Li2ReCl6 (P-31m)

Li2ReCl6 was derived from Li2ReBr6 (P-31m; itself a constructed crystal) by replacing Br by Cl.

The geometry is from r2SCAN+rVV10 (our DFT code, 500 eV cutoff) under symmetry constraints. Single-point runs followed with the hybrid HSE06 (our DFT code) and PBEsol+SOC (VASP). Values from rVV10 (our DFT code) follow a separate relaxation.

Computing times, on virtual CPUs of a shared Intel Xeon server
Method | k-points | One run
r2SCAN+rVV10 (our DFT code) | 5×5×4 | 2.3 min on 1 CPU
rVV10 (our DFT code) | 5×5×4 | 80 s on 1 CPU
PBEsol+SOC (VASP) | 5×5×4 | not given
r2SCAN (our DFT code) | 5×5×4 | 3.6 min on 1 CPU
HSE06 (our DFT code) | 3×3×2 | 5.2 min on 1 CPU
One run is the wall time to compute the 9-atom cell from scratch, at fixed geometry with those k-points, plus any analysis of its bands, orbitals and charges, which differs between methods.

Bulk Li2ReCl6 was computed with parallel spins. At its relaxed geometry under rVV10, the lower of two antiparallel starts ends about 15 meV per magnetic atom lower, so the moment, gap and stability given are not the ground state's.

The crystal is trigonal (P-31m). Its primitive cell in fractional coordinates:
a, b, c = 6.183, 6.183, 5.829 Å; α, β, γ = 90°, 90°, 120°
Li 0.3333 0.6667 0
Li 0.6667 0.3333 0
Cl 0.3138 0 0.233
Cl 0.6862 0 0.767
Cl 0 0.3138 0.233
Cl 0 0.6862 0.767
Cl 0.6862 0.6862 0.233
Cl 0.3138 0.3138 0.767
Re 0 0 0

Li has 6 Cl at 2.52 Å; Re has 6 Cl at 2.37 Å.

At 0 K, rVV10 finds no imaginary vibration at the zone centre.

Property | r2SCAN+rVV10 | HSE06 | rVV10 | PBEsol+SOC
Band gap (eV) | 1.75 | 2.84 | 0.99 | 0.71
Formation energy (eV/atom) | −1.481 | n/a | −1.375 | n/a
Spin moment per atom (μB) | 0.33 | 0.33 | 0.33 | 0.32
Volume per atom (Å³) | 21.44 | n/a | 21.53 | n/a
Bulk modulus (GPa) | 18 | n/a | 19 | n/a
Shear modulus (GPa) | 10 | n/a | 10 | n/a

In r2SCAN+rVV10 the valence edge is mainly Re d and Cl p; the conduction edge is mainly Re d. Local-orbital LDA in the program SIESTA disagrees on the volume per atom, giving 19.48 Å³.